Relaxed structures from a DFT study of Al in place of Hf at the 180° domain wall on (010) in polar orthorhombic (Pca21) HfO2

They can include metastable forms and reference structures, such as a clean host or a free molecule. Learned potentials proposed many of the starting structures, and made any amorphous part.

The defect with the wall at one place (AlHf55O112, charge -1), relaxed in r2SCAN+rVV10:
168
Lattice="5.0433 5.2312 0 -5.0433 5.2312 0 -0.0003 0.0004 35.0607" pbc="T T T"
O -1.26 1.374 0.223
O -3.781 6.48 0.222
O 1.261 6.481 0.222
O -1.26 6.605 0.222
Hf 0.039 2.796 1.137
Hf -2.484 5.057 1.137
Hf 2.561 5.057 1.137
Hf 0.038 8.029 1.137
O -3.138 3.289 2.114
O 1.906 3.289 2.114
O -0.616 4.565 2.114
O -0.616 9.796 2.114
O -0.605 1.952 2.883
O -3.127 5.901 2.882
O 1.916 5.901 2.882
O -0.606 7.184 2.883
Hf 0.05 0.179 3.833
Hf 0.05 5.41 3.833
Hf -2.472 7.674 3.833
Hf 2.571 7.674 3.833
O -1.219 3.854 4.795
O -3.741 3.998 4.795
O 1.302 3.998 4.795
O -1.219 9.085 4.795
O 1.306 1.385 5.217
O -1.215 6.467 5.217
O 3.828 6.467 5.217
O 1.306 6.616 5.217
Hf 0.041 2.792 6.167
Hf -2.481 5.06 6.167
Hf 2.562 5.06 6.167
Hf 0.041 8.023 6.167
O -3.146 3.289 7.13
O 1.897 3.289 7.13
O -0.625 4.562 7.13
O -0.625 9.793 7.13
O -0.64 1.951 7.898
O -3.162 5.899 7.898
O 1.881 5.9 7.898
O -0.64 7.182 7.898
Hf 0.005 0.182 8.863
Hf 0.005 5.413 8.863
Hf -2.516 7.668 8.863
Hf 2.527 7.669 8.863
O 1.223 3.863 9.788
O -1.298 3.986 9.788
O 3.745 3.986 9.788
O 1.223 9.094 9.788
O 1.253 1.368 10.238
O -1.269 6.481 10.238
O 3.775 6.481 10.238
O 1.253 6.599 10.239
Hf -0.048 2.796 11.177
Hf -2.57 5.052 11.178
Hf 2.473 5.052 11.177
Hf -0.049 8.028 11.178
O -1.923 3.283 12.13
O 3.12 3.283 12.13
O 0.599 4.566 12.129
O 0.599 9.797 12.131
O 0.588 1.942 12.895
O -1.933 5.906 12.895
O 3.11 5.906 12.895
O 0.588 7.173 12.895
Hf -0.081 0.172 13.873
Hf -0.08 5.403 13.872
Hf -2.602 7.676 13.873
Hf 2.442 7.675 13.872
O 1.171 3.843 14.815
O -1.351 4.004 14.815
O 3.693 4.005 14.817
O 1.171 9.074 14.818
O -1.337 1.389 15.227
O -3.858 6.458 15.227
O 1.184 6.46 15.228
O -1.337 6.618 15.227
Hf -0.085 2.789 16.214
Hf -2.605 5.057 16.208
Hf 2.433 5.06 16.215
Hf -0.085 8.016 16.213
O -1.923 3.298 17.174
O 3.117 3.297 17.166
O 0.592 4.553 17.168
O 0.606 9.773 17.177
O 0.612 1.917 17.889
O -1.918 5.922 17.891
O 3.127 5.93 17.893
O 0.6 7.159 17.899
Hf -0.087 0.173 18.896
Hf -0.102 5.394 18.913
Hf -2.6 7.67 18.902
Hf 2.426 7.689 18.912
O 1.15 3.821 19.821
O 3.682 4.008 19.815
O -1.376 4.013 19.852
O 1.147 9.069 19.886
O 1.177 1.221 20.249
O -1.34 1.391 20.233
O 1.176 6.45 20.241
O -1.343 6.619 20.251
Hf 2.424 5.043 21.189
Hf -0.079 2.761 21.262
Hf -2.646 5.062 21.281
Hf -0.102 8.035 21.281
O 3.065 3.259 22.138
O -1.922 3.292 22.169
O 0.605 4.52 22.165
O 0.533 9.797 22.282
O -1.837 5.905 22.91
O 3.112 5.894 22.866
O 0.666 7.162 22.916
O 0.565 1.84 22.966
Al 4.717 5.479 23.66
Hf 0.039 5.412 23.901
Hf -2.547 7.622 23.911
Hf 2.538 7.689 23.914
O 3.9 4.052 24.723
O 1.323 3.881 24.803
O -1.194 3.993 24.822
O 1.376 9.013 24.926
O -1.166 1.343 25.143
O -1.195 6.617 25.226
O 1.32 6.449 25.256
O -3.687 6.556 25.362
Hf 2.625 5.059 26.133
Hf 0.06 2.776 26.167
Hf -2.521 5.065 26.152
Hf 0.052 8.05 26.152
O -1.799 8.538 27.132
O -1.779 3.295 27.176
O 0.755 4.539 27.165
O -4.327 4.553 27.204
O 0.685 1.958 27.947
O -1.825 5.915 27.903
O 3.242 5.922 27.883
O 0.704 7.174 27.898
Hf 0.019 5.402 28.824
Hf -2.504 7.681 28.839
Hf 2.539 7.68 28.842
Hf 0.02 0.186 28.87
O 1.286 3.85 29.844
O -1.235 4.007 29.841
O 3.801 4.005 29.831
O 1.287 9.08 29.847
O 1.26 6.459 30.247
O -1.263 1.389 30.258
O -3.773 6.471 30.27
O -1.26 6.624 30.251
Hf 0.008 2.796 31.183
Hf -2.509 5.062 31.184
Hf 2.523 5.062 31.183
Hf 0.006 8.02 31.181
O -1.855 3.294 32.176
O -4.381 4.563 32.173
O 0.664 4.562 32.177
O -1.857 8.525 32.173
O 0.654 1.956 32.944
O -1.864 5.902 32.942
O 3.175 5.9 32.942
O 0.658 7.184 32.938
Hf 0.001 0.182 33.876
Hf 0.001 5.415 33.881
Hf -2.521 7.673 33.878
Hf 2.523 7.672 33.879
O -1.229 3.872 34.834
O -3.751 3.982 34.833
O 1.293 3.983 34.835
O -1.229 9.103 34.833

The defect with the wall at one place (AlHf55O112, charge -1), relaxed in r2SCAN+rVV10:
168
Lattice="5.0433 5.2312 0 -5.0433 5.2312 0 -0.0003 0.0004 35.0607" pbc="T T T"
O -1.312 1.366 0.229
O -3.833 6.479 0.229
O 1.21 6.48 0.229
O -1.312 6.598 0.229
Hf -0.01 2.795 1.168
Hf -2.532 5.05 1.168
Hf 2.512 5.051 1.169
Hf -0.01 8.026 1.169
O 1.864 3.281 2.121
O -0.658 4.564 2.12
O 4.385 4.564 2.122
O 1.864 8.512 2.121
O -0.648 1.94 2.885
O -3.169 5.905 2.885
O 1.874 5.904 2.886
O -0.647 7.171 2.886
Hf 0.022 0.17 3.864
Hf 0.021 5.401 3.863
Hf -2.501 7.673 3.863
Hf 2.543 7.674 3.864
O -1.23 3.841 4.806
O -3.752 4.003 4.808
O 1.292 4.002 4.806
O -1.23 9.072 4.809
O 1.278 1.387 5.218
O -1.244 6.458 5.218
O 3.799 6.456 5.218
O 1.278 6.616 5.218
Hf 0.026 2.787 6.205
Hf -2.492 5.058 6.206
Hf 2.546 5.055 6.199
Hf 0.026 8.014 6.204
O -3.176 3.296 7.157
O 1.864 3.296 7.165
O -0.651 4.551 7.159
O -0.665 9.771 7.168
O -0.671 1.915 7.88
O -3.186 5.928 7.884
O 1.859 5.92 7.883
O -0.659 7.157 7.89
Hf 0.027 0.171 8.888
Hf 0.042 5.392 8.905
Hf -2.486 7.686 8.903
Hf 2.541 7.668 8.893
O -1.21 3.819 9.813
O -3.741 4.006 9.807
O 1.317 4.011 9.842
O -1.206 9.067 9.877
O 1.28 1.389 10.224
O -1.235 6.448 10.232
O 3.807 6.45 10.24
O 1.284 6.617 10.242
Hf -2.483 5.041 11.181
Hf 0.019 2.759 11.252
Hf 2.586 5.06 11.271
Hf 0.043 8.034 11.272
O -3.124 3.257 12.129
O 1.862 3.29 12.159
O -0.664 4.518 12.156
O -0.592 9.795 12.273
O -3.172 5.892 12.857
O 1.778 5.902 12.901
O -0.725 7.16 12.907
O -0.625 1.838 12.957
Al -4.778 5.479 13.651
Hf -0.099 5.41 13.891
Hf 2.488 7.619 13.902
Hf -2.598 7.687 13.905
O 1.083 9.281 14.715
O -1.382 3.879 14.794
O 1.134 3.991 14.813
O 3.607 3.78 14.918
O 1.106 1.341 15.134
O -1.379 6.447 15.248
O 1.136 6.615 15.217
O 3.628 6.553 15.352
Hf -2.684 5.057 16.124
Hf 2.461 5.063 16.143
Hf -0.111 8.047 16.142
Hf -0.12 2.773 16.157
O 1.74 8.536 17.123
O 1.72 3.293 17.167
O -0.815 4.537 17.156
O 4.268 4.551 17.195
O -0.744 1.956 17.938
O -3.301 5.919 17.874
O 1.766 5.913 17.894
O -0.763 7.171 17.889
Hf -0.078 5.4 18.815
Hf -2.599 7.678 18.832
Hf 2.445 7.679 18.829
Hf -0.079 0.185 18.86
O -1.346 3.849 19.835
O 3.697 3.847 19.838
O 1.176 4.005 19.832
O 1.183 9.234 19.822
O 1.204 1.387 20.249
O -1.319 6.457 20.238
O 1.2 6.622 20.242
O 3.714 6.47 20.261
Hf -0.067 2.794 21.174
Hf -2.583 5.06 21.174
Hf 2.45 5.06 21.175
Hf -0.065 8.018 21.172
O 1.796 3.292 22.167
O -0.723 4.56 22.168
O 4.322 4.561 22.164
O 1.797 8.523 22.164
O -0.713 1.954 22.935
O -3.235 5.898 22.933
O 1.805 5.901 22.933
O -0.717 7.182 22.929
Hf -0.06 0.181 23.867
Hf -0.06 5.413 23.872
Hf -2.583 7.67 23.869
Hf 2.462 7.671 23.868
O 1.17 3.871 24.825
O -1.352 3.982 24.826
O 3.692 3.981 24.824
O 1.17 9.101 24.824
O 1.201 1.372 25.274
O -1.32 6.48 25.273
O 3.723 6.479 25.273
O 1.201 6.604 25.274
Hf -0.098 2.795 26.189
Hf -2.619 5.056 26.189
Hf 2.425 5.055 26.188
Hf -0.097 8.027 26.189
O -1.965 3.287 27.165
O 3.079 3.287 27.165
O 0.557 4.563 27.165
O 0.557 9.795 27.165
O 0.546 1.951 27.934
O -1.975 5.899 27.934
O 3.068 5.899 27.934
O 0.546 7.182 27.934
Hf -0.109 0.177 28.885
Hf -0.109 5.408 28.884
Hf -2.63 7.673 28.884
Hf 2.413 7.672 28.884
O 1.16 3.852 29.846
O -1.361 3.997 29.846
O 3.682 3.997 29.846
O 1.16 9.083 29.846
O 1.156 1.234 30.269
O 1.156 6.465 30.269
O -1.365 6.615 30.269
O 3.678 6.615 30.269
Hf -0.1 2.79 31.219
Hf -2.621 5.059 31.219
Hf 2.422 5.059 31.219
Hf -0.1 8.021 31.219
O -1.956 3.287 32.181
O 3.087 3.287 32.182
O 0.566 4.561 32.182
O 0.566 9.792 32.182
O 0.581 1.95 32.95
O -1.94 5.898 32.95
O 3.103 5.898 32.949
O 0.581 7.181 32.95
Hf -0.064 0.18 33.914
Hf -0.064 5.411 33.915
Hf -2.586 7.667 33.914
Hf 2.457 7.667 33.914
O -1.282 3.862 34.839
O -3.804 3.985 34.84
O 1.24 3.985 34.84
O -1.282 9.093 34.84

The defect with the wall at one place (AlHf55O112, charge -1), relaxed in r2SCAN+rVV10:
168
Lattice="5.0433 5.2312 0 -5.0433 5.2312 0 -0.0003 0.0004 35.0607" pbc="T T T"
O -1.278 1.369 0.227
O -3.799 6.48 0.227
O 1.244 6.48 0.227
O -1.278 6.6 0.227
Hf 0.019 2.795 1.156
Hf -2.502 5.053 1.156
Hf 2.541 5.053 1.156
Hf 0.019 8.026 1.156
O -3.155 3.284 2.118
O 1.888 3.284 2.118
O -0.634 4.564 2.118
O -0.634 9.795 2.118
O -0.63 1.947 2.887
O -3.151 5.9 2.887
O 1.892 5.9 2.887
O -0.63 7.178 2.887
Hf 0.026 0.175 3.851
Hf 0.026 5.406 3.851
Hf -2.495 7.672 3.851
Hf 2.548 7.672 3.851
O -1.238 3.85 4.8
O -3.759 3.996 4.8
O 1.284 3.996 4.8
O -1.237 9.081 4.799
O 1.28 1.381 5.222
O -1.242 6.465 5.222
O 3.801 6.465 5.222
O 1.28 6.612 5.222
Hf 0.019 2.789 6.186
Hf -2.503 5.056 6.186
Hf 2.541 5.056 6.186
Hf 0.019 8.021 6.186
O 1.876 3.284 7.135
O -0.646 4.561 7.135
O 4.397 4.561 7.135
O 1.876 8.515 7.135
O -0.668 1.946 7.902
O -3.189 5.899 7.903
O 1.854 5.898 7.902
O -0.667 7.177 7.903
Hf -0.021 0.178 8.882
Hf -0.02 5.409 8.88
Hf -2.542 7.667 8.882
Hf 2.501 7.665 8.881
O 1.195 3.858 9.792
O -1.326 3.984 9.792
O 3.717 3.986 9.794
O 1.195 9.089 9.794
O 1.226 1.362 10.243
O -1.295 6.479 10.243
O 3.747 6.481 10.244
O 1.226 6.594 10.244
Hf -0.072 2.796 11.198
Hf -2.593 5.047 11.192
Hf 2.446 5.05 11.199
Hf -0.073 8.022 11.197
O -1.946 3.278 12.138
O 3.095 3.277 12.131
O 0.57 4.569 12.133
O 0.582 9.79 12.141
O 0.579 1.932 12.896
O -1.951 5.902 12.899
O 3.095 5.911 12.9
O 0.568 7.174 12.906
Hf -0.092 0.174 13.883
Hf -0.107 5.396 13.899
Hf -2.606 7.665 13.888
Hf 2.421 7.682 13.898
O 1.149 3.827 14.801
O -1.377 4.003 14.831
O 3.681 3.998 14.795
O 1.146 9.074 14.865
O 1.175 1.224 15.238
O 1.173 6.453 15.23
O -1.346 6.612 15.24
O 3.701 6.615 15.223
Hf -0.08 2.76 16.243
Hf 2.423 5.04 16.171
Hf -2.646 5.06 16.262
Hf -0.102 8.035 16.263
O -1.925 3.29 17.149
O 3.062 3.257 17.119
O 0.601 4.519 17.146
O 0.529 9.796 17.262
O -1.841 5.9 17.895
O 3.105 5.89 17.851
O 0.661 7.163 17.901
O 0.56 1.839 17.951
Al 4.714 5.479 18.641
Hf 0.039 5.411 18.883
Hf -2.548 7.619 18.893
Hf 2.538 7.688 18.897
O 3.901 4.05 19.706
O 1.323 3.88 19.786
O -1.193 3.991 19.805
O 1.378 9.011 19.91
O -1.166 1.342 20.126
O 1.32 6.447 20.239
O -1.195 6.616 20.209
O -3.687 6.555 20.345
Hf 0.062 2.774 21.149
Hf -2.519 5.064 21.135
Hf 2.626 5.058 21.115
Hf 0.053 8.047 21.134
O 0.76 4.536 22.15
O -1.795 8.539 22.117
O -1.775 3.296 22.161
O -4.322 4.55 22.189
O 0.687 1.957 22.929
O -1.822 5.915 22.885
O 3.244 5.921 22.864
O 0.706 7.171 22.879
Hf 0.019 5.4 23.807
Hf -2.503 7.681 23.821
Hf 2.54 7.68 23.823
Hf 0.02 0.185 23.851
O 1.289 3.844 24.834
O -1.233 4.011 24.831
O 3.803 4.008 24.82
O 1.289 9.074 24.837
O -1.262 1.395 25.238
O 1.26 6.45 25.226
O -3.772 6.463 25.249
O -1.258 6.631 25.23
Hf 0.013 2.791 26.169
Hf -2.504 5.064 26.17
Hf 2.529 5.064 26.169
Hf 0.011 8.015 26.167
O -1.823 3.31 27.184
O -4.348 4.544 27.181
O 0.697 4.543 27.184
O -1.824 8.54 27.18
O 0.675 1.936 27.908
O -1.842 5.92 27.906
O 3.197 5.918 27.906
O 0.68 7.164 27.902
Hf -0.012 0.173 28.86
Hf -0.012 5.405 28.865
Hf -2.534 7.681 28.862
Hf 2.51 7.679 28.863
O 1.249 3.845 29.849
O -1.272 4.007 29.849
O 3.771 4.007 29.848
O 1.249 9.076 29.847
O -1.286 1.39 30.26
O -3.807 6.462 30.259
O 1.235 6.463 30.259
O -1.286 6.622 30.259
Hf -0.023 2.791 31.203
Hf -2.546 5.061 31.202
Hf 2.498 5.061 31.203
Hf -0.024 8.023 31.203
O -1.886 3.289 32.181
O 3.157 3.29 32.181
O 0.636 4.562 32.181
O 0.635 9.793 32.181
O 0.635 1.95 32.946
O -1.887 5.901 32.946
O 3.157 5.901 32.947
O 0.635 7.181 32.946
Hf -0.02 0.18 33.898
Hf -0.02 5.411 33.898
Hf -2.541 7.67 33.898
Hf 2.502 7.67 33.897
O -1.247 3.867 34.839
O -3.769 3.982 34.839
O 1.275 3.982 34.839
O -1.247 9.098 34.839

The defect with the wall at one place (AlHf55O112, charge -1), relaxed in r2SCAN+rVV10:
168
Lattice="5.0433 5.2312 0 -5.0433 5.2312 0 -0.0003 0.0004 35.0607" pbc="T T T"
O -1.274 1.369 0.227
O -3.795 6.48 0.227
O 1.248 6.48 0.227
O -1.274 6.6 0.227
Hf 0.024 2.794 1.156
Hf -2.498 5.053 1.155
Hf 2.546 5.053 1.155
Hf 0.024 8.025 1.156
O -3.152 3.285 2.12
O 1.891 3.285 2.12
O -0.631 4.562 2.12
O -0.631 9.793 2.12
O -0.624 1.945 2.886
O -3.146 5.901 2.886
O 1.898 5.901 2.886
O -0.624 7.177 2.886
Hf 0.036 0.173 3.851
Hf 0.036 5.404 3.851
Hf -2.486 7.672 3.85
Hf 2.558 7.672 3.851
O -1.227 3.844 4.807
O -3.748 4.001 4.806
O 1.295 4 4.806
O -1.227 9.075 4.806
O 1.289 1.387 5.219
O -1.232 6.457 5.219
O 3.811 6.457 5.219
O 1.29 6.619 5.219
Hf 0.026 2.784 6.19
Hf -2.496 5.059 6.19
Hf 2.548 5.059 6.19
Hf 0.026 8.016 6.19
O 1.861 3.299 7.159
O -0.662 4.544 7.16
O 4.383 4.545 7.158
O 1.861 8.53 7.159
O -0.672 1.925 7.886
O -3.195 5.916 7.886
O 1.848 5.917 7.886
O -0.673 7.157 7.885
Hf 0.009 0.167 8.885
Hf 0.01 5.399 8.883
Hf -2.513 7.674 8.884
Hf 2.531 7.672 8.883
O -1.247 3.839 9.827
O -3.767 4 9.828
O 1.274 4.003 9.825
O -1.247 9.07 9.823
O 1.263 1.381 10.238
O -1.26 6.457 10.237
O 3.784 6.458 10.238
O 1.263 6.616 10.24
Hf 0.009 2.787 11.223
Hf -2.514 5.052 11.22
Hf 2.526 5.056 11.227
Hf 0.004 8.017 11.221
O 1.869 3.276 12.154
O -0.662 4.559 12.16
O 4.387 4.563 12.151
O 1.851 8.518 12.174
O -0.692 1.941 12.921
O -3.211 5.897 12.924
O 1.836 5.9 12.93
O -0.691 7.167 12.919
Hf -0.036 0.178 13.905
Hf -0.05 5.406 13.924
Hf -2.554 7.657 13.916
Hf 2.482 7.675 13.928
O 1.171 3.841 14.795
O -1.349 3.985 14.824
O 3.704 3.984 14.789
O 1.171 9.097 14.86
O 1.207 1.353 15.271
O -1.318 6.477 15.272
O 3.733 6.478 15.256
O 1.201 6.594 15.267
Hf -0.074 2.768 16.249
Hf 2.429 5.032 16.169
Hf -2.631 5.059 16.258
Hf -0.089 8.048 16.267
O 3.042 3.239 17.099
O -1.953 3.272 17.129
O 0.576 4.537 17.129
O 0.505 9.814 17.245
O -1.875 5.883 17.921
O 3.061 5.874 17.875
O 0.624 7.182 17.929
O 0.524 1.851 17.972
Al 4.69 5.481 18.638
Hf 0.033 5.415 18.887
Hf -2.554 7.617 18.898
Hf 2.529 7.688 18.901
O 3.891 4.042 19.701
O 1.316 3.887 19.78
O -1.2 3.986 19.801
O 1.37 9.02 19.906
O -1.169 1.336 20.131
O 1.317 6.454 20.247
O -1.197 6.611 20.216
O -3.683 6.568 20.358
Hf 0.056 2.775 21.149
Hf -2.523 5.064 21.134
Hf 2.62 5.058 21.116
Hf 0.049 8.05 21.134
O 0.752 4.538 22.147
O -1.802 8.539 22.115
O -1.784 3.296 22.159
O -4.33 4.554 22.186
O 0.68 1.96 22.931
O -1.829 5.914 22.887
O 3.237 5.921 22.865
O 0.7 7.174 22.881
Hf 0.015 5.402 23.807
Hf -2.508 7.681 23.821
Hf 2.536 7.68 23.824
Hf 0.016 0.186 23.851
O 1.285 3.846 24.832
O -1.236 4.01 24.829
O 3.8 4.008 24.819
O 1.285 9.075 24.835
O -1.265 1.396 25.238
O -3.774 6.464 25.249
O 1.258 6.451 25.226
O -1.261 6.631 25.23
Hf 0.011 2.792 26.169
Hf -2.506 5.065 26.17
Hf 2.527 5.065 26.169
Hf 0.009 8.016 26.167
O -1.825 3.311 27.183
O -4.35 4.545 27.18
O 0.695 4.544 27.183
O -1.826 8.541 27.179
O 0.675 1.937 27.907
O -1.843 5.92 27.905
O 3.197 5.918 27.906
O 0.679 7.165 27.901
Hf -0.013 0.173 28.86
Hf -0.012 5.405 28.864
Hf -2.534 7.681 28.861
Hf 2.51 7.679 28.862
O 1.25 3.846 29.848
O -1.271 4.008 29.848
O 3.772 4.007 29.847
O 1.25 9.076 29.847
O -1.286 1.39 30.26
O -3.807 6.462 30.259
O 1.236 6.463 30.259
O -1.286 6.622 30.259
Hf -0.022 2.791 31.202
Hf -2.544 5.061 31.202
Hf 2.5 5.061 31.202
Hf -0.022 8.023 31.202
O -1.884 3.29 32.181
O 3.159 3.29 32.18
O 0.638 4.561 32.18
O 0.638 9.793 32.18
O 0.638 1.95 32.946
O -1.883 5.901 32.945
O 3.16 5.901 32.946
O 0.638 7.181 32.946
Hf -0.016 0.18 33.898
Hf -0.016 5.411 33.897
Hf -2.538 7.67 33.897
Hf 2.506 7.67 33.897
O -1.243 3.867 34.839
O -3.764 3.982 34.839
O 1.279 3.982 34.839
O -1.243 9.098 34.839

The defect with the wall at one place (AlHf55O112, charge -1), relaxed in r2SCAN+rVV10:
168
Lattice="5.0433 5.2312 0 -5.0433 5.2312 0 -0.0003 0.0004 35.0607" pbc="T T T"
O 1.173 1.248 0.223
O 1.173 6.479 0.223
O -1.349 6.602 0.224
O 3.694 6.602 0.224
Hf -2.567 5.052 1.149
Hf 2.477 5.052 1.149
Hf -0.045 2.796 1.15
Hf -0.045 8.027 1.15
O 1.83 3.283 2.115
O -0.693 4.563 2.115
O 4.351 4.563 2.115
O 1.83 8.514 2.115
O -0.675 1.942 2.88
O -3.197 5.903 2.88
O 1.846 5.903 2.88
O -0.675 7.173 2.88
Hf -0.006 0.171 3.845
Hf -0.006 5.402 3.845
Hf -2.528 7.673 3.844
Hf 2.515 7.673 3.844
O -1.261 3.841 4.801
O -3.783 4.001 4.801
O 1.26 4.001 4.801
O -1.261 9.072 4.801
O 1.255 1.385 5.212
O -1.267 6.457 5.212
O 3.776 6.457 5.212
O 1.255 6.617 5.212
Hf 0 2.784 6.184
Hf -2.522 5.056 6.183
Hf 2.522 5.056 6.184
Hf 0 8.015 6.184
O 1.839 3.296 7.155
O -0.683 4.543 7.155
O 4.361 4.543 7.156
O 1.839 8.527 7.155
O -0.682 1.92 7.878
O -3.204 5.918 7.878
O 1.839 5.918 7.878
O -0.682 7.151 7.878
Hf 0.013 0.162 8.878
Hf 0.012 5.394 8.876
Hf -2.51 7.674 8.877
Hf 2.533 7.674 8.877
O -1.235 3.83 9.826
O -3.757 4.006 9.827
O 1.286 4.005 9.826
O -1.235 9.06 9.828
O 1.272 1.387 10.228
O -1.249 6.449 10.229
O 3.793 6.448 10.228
O 1.272 6.616 10.228
Hf 0.021 2.782 11.221
Hf -2.497 5.053 11.222
Hf 2.541 5.052 11.218
Hf 0.021 8.008 11.223
O 1.858 3.292 12.181
O -0.659 4.544 12.178
O 1.861 8.522 12.175
O -0.668 9.768 12.182
O -0.678 1.91 12.894
O -3.196 5.923 12.897
O 1.85 5.916 12.897
O -0.669 7.148 12.906
Hf 0.022 0.164 13.903
Hf 0.032 5.384 13.924
Hf -2.496 7.677 13.918
Hf 2.538 7.666 13.911
O -1.215 3.815 14.835
O -3.746 4 14.822
O 1.31 4.003 14.857
O -1.215 9.062 14.874
O 1.274 1.38 15.244
O -1.243 6.446 15.254
O 3.802 6.447 15.254
O 1.281 6.605 15.257
Hf -2.495 5.039 16.217
Hf 0.015 2.75 16.274
Hf 2.585 5.05 16.277
Hf 0.041 8.03 16.27
O -3.109 3.237 17.124
O 1.883 3.27 17.159
O -0.649 4.522 17.172
O -0.57 9.792 17.236
O -3.203 5.873 17.902
O 1.795 5.886 17.931
O -0.712 7.153 17.927
O -0.629 1.835 17.979
Al -4.854 5.423 18.706
Hf -0.077 5.42 18.906
Hf 2.499 7.62 18.911
Hf -2.588 7.678 18.913
O 1.132 9.129 19.712
O 1.144 3.853 19.805
O -1.375 3.998 19.801
O 3.667 4.006 19.801
O 1.099 1.3 20.159
O 1.142 6.609 20.244
O -1.375 6.496 20.274
O 3.625 6.557 20.357
Hf -0.141 2.762 21.142
Hf -2.684 5.059 21.137
Hf 2.424 5.067 21.144
Hf -0.13 8.092 21.109
O -2.012 3.316 22.145
O 3.061 3.305 22.146
O 0.525 4.562 22.129
O 0.53 9.8 22.139
O 0.518 1.948 22.892
O -2.03 5.906 22.9
O 3.023 5.894 22.934
O 0.499 7.198 22.892
Hf -0.156 0.184 23.848
Hf -0.157 5.42 23.806
Hf -2.67 7.681 23.835
Hf 2.355 7.677 23.829
O 1.122 3.855 24.821
O -1.4 4.01 24.822
O 3.645 4.006 24.831
O 1.118 9.09 24.826
O 1.102 1.236 25.238
O 1.099 6.465 25.235
O -1.421 6.633 25.237
O 3.627 6.631 25.244
Hf -0.143 2.798 26.168
Hf -2.661 5.07 26.167
Hf 2.375 5.072 26.168
Hf -0.143 8.021 26.172
O -1.974 3.317 27.178
O 3.068 3.316 27.179
O 0.548 4.549 27.178
O 0.55 9.778 27.178
O 0.539 1.943 27.904
O -1.98 5.92 27.903
O 3.06 5.919 27.905
O 0.54 7.173 27.907
Hf -0.14 0.179 28.86
Hf -0.139 5.411 28.864
Hf -2.662 7.681 28.862
Hf 2.383 7.681 28.862
O 1.131 3.851 29.845
O -1.39 4.008 29.845
O 3.653 4.008 29.845
O 1.131 9.082 29.845
O 1.118 1.233 30.257
O 1.119 6.465 30.258
O -1.403 6.625 30.257
O 3.64 6.625 30.257
Hf -0.133 2.792 31.202
Hf -2.655 5.064 31.201
Hf 2.389 5.064 31.201
Hf -0.133 8.024 31.201
O -1.986 3.294 32.178
O 3.057 3.294 32.178
O 0.536 4.561 32.178
O 0.536 9.792 32.178
O 0.547 1.953 32.943
O -1.974 5.901 32.943
O 3.069 5.901 32.943
O 0.546 7.184 32.943
Hf -0.1 0.183 33.897
Hf -0.1 5.414 33.896
Hf -2.622 7.67 33.896
Hf 2.421 7.67 33.896
O -1.319 3.866 34.834
O 3.724 3.866 34.834
O -3.841 3.985 34.835
O 1.202 3.985 34.834
